Relaxed structures from a DFT study of these cases:
- N in place of one Ir atom 0.3 Å below the Al/Ir-terminated IrAl(110) surface
- N in place of one Ir atom 2.3 Å below the Al/Ir-terminated IrAl(110) surface
- N in place of one Ir atom 4.4 Å below the Al/Ir-terminated IrAl(110) surface

They can include metastable forms, forms that only their symmetry keeps from distorting, and reference structures, such as a clean host or a free molecule. Many lattices were held, and may come from another functional. Learned potentials proposed many of the starting structures, and made any amorphous part.

A slab (24 Al, 23 Ir and 1 N atoms), relaxed in rev-vdW-DF2 with the first 16 atoms held:
48
Lattice="7.3646 0 0 -2.4549 6.9434 0 0 0 24.1" pbc="T T F"
Al 3.682 0 5.5
Ir 6.137 0.868 5.5
Al 1.227 1.736 5.5
Ir 3.682 2.604 5.5
Al -1.227 3.472 5.5
Ir 1.227 4.34 5.5
Al 3.682 5.207 5.5
Ir -1.227 6.075 5.5
Al 0 0 7.626
Ir 2.455 0.868 7.626
Al 4.91 1.736 7.626
Ir 0 2.604 7.626
Al 2.455 3.472 7.626
Ir 4.91 4.34 7.626
Al 0 5.207 7.626
Ir 2.455 6.075 7.626
Al 1.218 1.742 9.743
Ir 3.688 2.61 9.743
Ir -1.232 6.067 9.743
Al 1.235 6.938 9.734
Ir 6.136 0.866 9.752
Al 6.134 3.474 9.752
Ir 1.228 4.341 9.752
Al 3.69 5.202 9.75
Ir 2.463 0.861 11.811
Al 7.361 0.003 11.884
Al 4.913 1.743 11.895
Ir -0.009 2.609 11.877
Al 2.45 3.473 11.884
Ir 4.908 4.34 11.878
Al -0.006 5.201 11.895
Ir 2.461 6.07 11.873
Ir 3.679 2.631 13.942
Ir -1.256 6.067 13.942
Ir 6.146 0.905 13.969
Al 1.291 1.689 13.97
Ir 1.194 4.317 13.969
Al 1.246 6.929 13.993
Al 3.717 5.182 14.136
Al 6.049 3.532 14.266
Ir 2.563 0.788 16.024
Ir 2.436 6.088 16.026
Ir 0.287 2.402 16.051
Al 4.945 1.901 16.202
Al 2.533 3.503 16.173
Al -0.147 5.117 16.203
Al 4.903 6.859 16.173
N 5.965 3.591 16.296

A slab (24 Al, 23 Ir and 1 N atoms), relaxed in rev-vdW-DF2 with the first 16 atoms held:
48
Lattice="7.3646 0 0 -2.4549 6.9434 0 0 0 24.1" pbc="T T F"
Al 3.682 0 5.5
Ir 6.137 0.868 5.5
Al 1.227 1.736 5.5
Ir 3.682 2.604 5.5
Al -1.227 3.472 5.5
Ir 1.227 4.34 5.5
Al 3.682 5.207 5.5
Ir -1.227 6.075 5.5
Al 0 0 7.626
Ir 2.455 0.868 7.626
Al 4.91 1.736 7.626
Ir 0 2.604 7.626
Al 2.455 3.472 7.626
Ir 4.91 4.34 7.626
Al 0 5.207 7.626
Ir 2.455 6.075 7.626
Al 1.218 1.737 9.739
Al 3.678 5.217 9.738
Ir -1.218 6.069 9.694
Ir 6.124 0.878 9.764
Ir 3.682 2.604 9.764
Al -1.224 3.466 9.753
Ir 1.236 4.334 9.752
Al 1.235 6.942 9.753
Ir 2.426 0.859 11.824
Ir 4.909 4.37 11.824
Al -2.425 6.922 11.835
Ir -0.016 2.589 11.883
Al 0.021 5.193 11.867
Ir 2.464 6.096 11.883
Al 2.498 3.441 11.958
Al 4.807 1.809 12.082
Ir 1.238 4.332 13.94
Ir -1.155 6.024 13.933
Al 3.691 0.19 14.024
Ir 6.384 0.693 13.968
Al 1.352 1.77 14.012
Al 5.961 3.401 14.024
Al 3.692 5.079 14.012
N 4.676 1.901 14.052
Al 4.792 1.819 16.049
Ir -0.012 2.608 15.988
Ir 2.447 6.086 15.988
Ir 2.386 0.846 16.08
Ir 4.907 4.412 16.08
Al 7.343 0.015 16.246
Al 0.033 5.184 16.165
Al 2.471 3.461 16.255

A slab (24 Al, 23 Ir and 1 N atoms), relaxed in rev-vdW-DF2 with the first 16 atoms held:
48
Lattice="7.3646 0 0 -2.4549 6.9434 0 0 0 24.1" pbc="T T F"
Al 3.682 0 5.5
Ir 6.137 0.868 5.5
Al 1.227 1.736 5.5
Ir 3.682 2.604 5.5
Al -1.227 3.472 5.5
Ir 1.227 4.34 5.5
Al 3.682 5.207 5.5
Ir -1.227 6.075 5.5
Al 0 0 7.626
Ir 2.455 0.868 7.626
Al 4.91 1.736 7.626
Ir 0 2.604 7.626
Al 2.455 3.472 7.626
Ir 4.91 4.34 7.626
Al 0 5.207 7.626
Ir 2.455 6.075 7.626
Al 1.206 1.737 9.72
Ir -1.246 6.048 9.674
Al 1.236 6.924 9.72
Ir 6.115 0.881 9.766
Ir 3.679 2.598 9.788
Al 6.133 3.468 9.758
Ir 1.247 4.323 9.766
Al 3.681 5.202 9.758
Ir 2.348 0.716 11.691
Al 7.324 0.002 11.872
Ir 0.025 2.598 11.883
Ir 4.947 4.392 11.87
Al 0.016 5.169 11.872
Ir 2.442 6.097 11.883
Al 4.822 1.819 12.078
Al 2.563 3.416 12.077
N 3.201 1.922 13.192
Ir -1.197 6.117 13.945
Ir 6.237 0.889 13.969
Al 6.085 3.476 14.024
Ir 1.215 4.441 13.969
Al 3.705 5.159 14.024
Al 3.714 0.236 14.052
Al 1.44 1.844 14.052
Ir 0.048 2.632 16.005
Ir 4.929 4.366 16.046
Ir 2.467 6.129 16.005
Ir 2.443 0.849 16.139
Al -0.001 0.03 16.221
Al 0.03 5.216 16.221
Al 4.911 1.787 16.268
Al 2.504 3.489 16.267

A slab (24 Al, 23 Ir and 1 N atoms), relaxed in rev-vdW-DF2 with the first 16 atoms held:
48
Lattice="7.3646 0 0 -2.4549 6.9434 0 0 0 24.1" pbc="T T F"
Al 3.682 0 5.5
Ir 6.137 0.868 5.5
Al 1.227 1.736 5.5
Ir 3.682 2.604 5.5
Al -1.227 3.472 5.5
Ir 1.227 4.34 5.5
Al 3.682 5.207 5.5
Ir -1.227 6.075 5.5
Al 0 0 7.626
Ir 2.455 0.868 7.626
Al 4.91 1.736 7.626
Ir 0 2.604 7.626
Al 2.455 3.472 7.626
Ir 4.91 4.34 7.626
Al 0 5.207 7.626
Ir 2.455 6.075 7.626
Ir 3.689 2.636 9.701
Al -1.205 3.456 9.747
Al 3.708 5.19 9.715
Ir -1.255 6.06 9.702
Ir 6.126 0.851 9.757
Al 1.263 1.712 9.82
Ir 1.24 4.357 9.758
Al 3.589 0.066 9.927
Al 0.143 0.033 11.871
N 3.453 0.164 11.893
Al 4.736 1.658 11.877
Ir 0.01 2.598 11.86
Al 2.473 3.327 11.871
Ir 4.989 4.284 11.872
Al 0.017 5.4 11.878
Ir 2.711 5.896 11.867
Al 3.622 0.045 13.854
Ir 6.134 0.857 13.903
Al 1.246 1.724 13.936
Ir 1.239 4.35 13.904
Ir 3.694 2.651 13.996
Al -1.218 3.468 14.04
Ir -1.266 6.051 13.995
Al 3.722 5.181 14.065
Ir 2.47 0.861 15.944
Ir 0.019 2.594 16.008
Ir 2.424 6.102 15.969
Ir 4.93 4.329 16.132
Al 7.35 0.004 16.228
Al 4.929 1.726 16.224
Al 2.449 3.489 16.228
Al 0.019 5.197 16.224

A slab (24 Al, 23 Ir and 1 N atoms), relaxed in rev-vdW-DF2 with the first 16 atoms held:
48
Lattice="7.3646 0 0 -2.4549 6.9434 0 0 0 24.1" pbc="T T F"
Al 3.682 0 5.5
Ir 6.137 0.868 5.5
Al 1.227 1.736 5.5
Ir 3.682 2.604 5.5
Al -1.227 3.472 5.5
Ir 1.227 4.34 5.5
Al 3.682 5.207 5.5
Ir -1.227 6.075 5.5
Al 0 0 7.626
Ir 2.455 0.868 7.626
Al 4.91 1.736 7.626
Ir 0 2.604 7.626
Al 2.455 3.472 7.626
Ir 4.91 4.34 7.626
Al 0 5.207 7.626
Ir 2.455 6.075 7.626
Ir 3.689 2.613 9.734
Al -1.231 3.485 9.742
Al 3.696 5.209 9.742
Ir -1.232 6.069 9.699
Al 3.65 0.036 9.823
Ir 6.148 0.875 9.751
Al 1.273 1.717 9.823
Ir 1.231 4.352 9.751
Ir -0.037 2.662 11.83
Ir 2.522 6.06 11.83
Al 0.207 0.079 11.888
Al 4.824 1.705 11.87
Al 2.455 3.38 11.87
Ir 4.926 4.363 11.882
Al 0.006 5.429 11.888
N 1.962 0.17 12.772
Al 3.591 0.031 13.872
Ir 6.126 0.818 13.907
Al 1.287 1.66 13.872
Ir 3.709 2.64 13.948
Ir 1.184 4.312 13.908
Al 6.119 3.391 14.045
Al 3.612 5.163 14.045
Ir -1.377 5.864 14.2
Ir 2.44 0.846 15.98
Ir 0.013 2.536 15.984
Ir 2.387 6.065 15.985
Al 4.9 1.687 16.215
Al 2.413 3.446 16.215
Ir 4.869 4.281 16.178
Al -0.01 5.149 16.297
Al 4.858 6.914 16.297
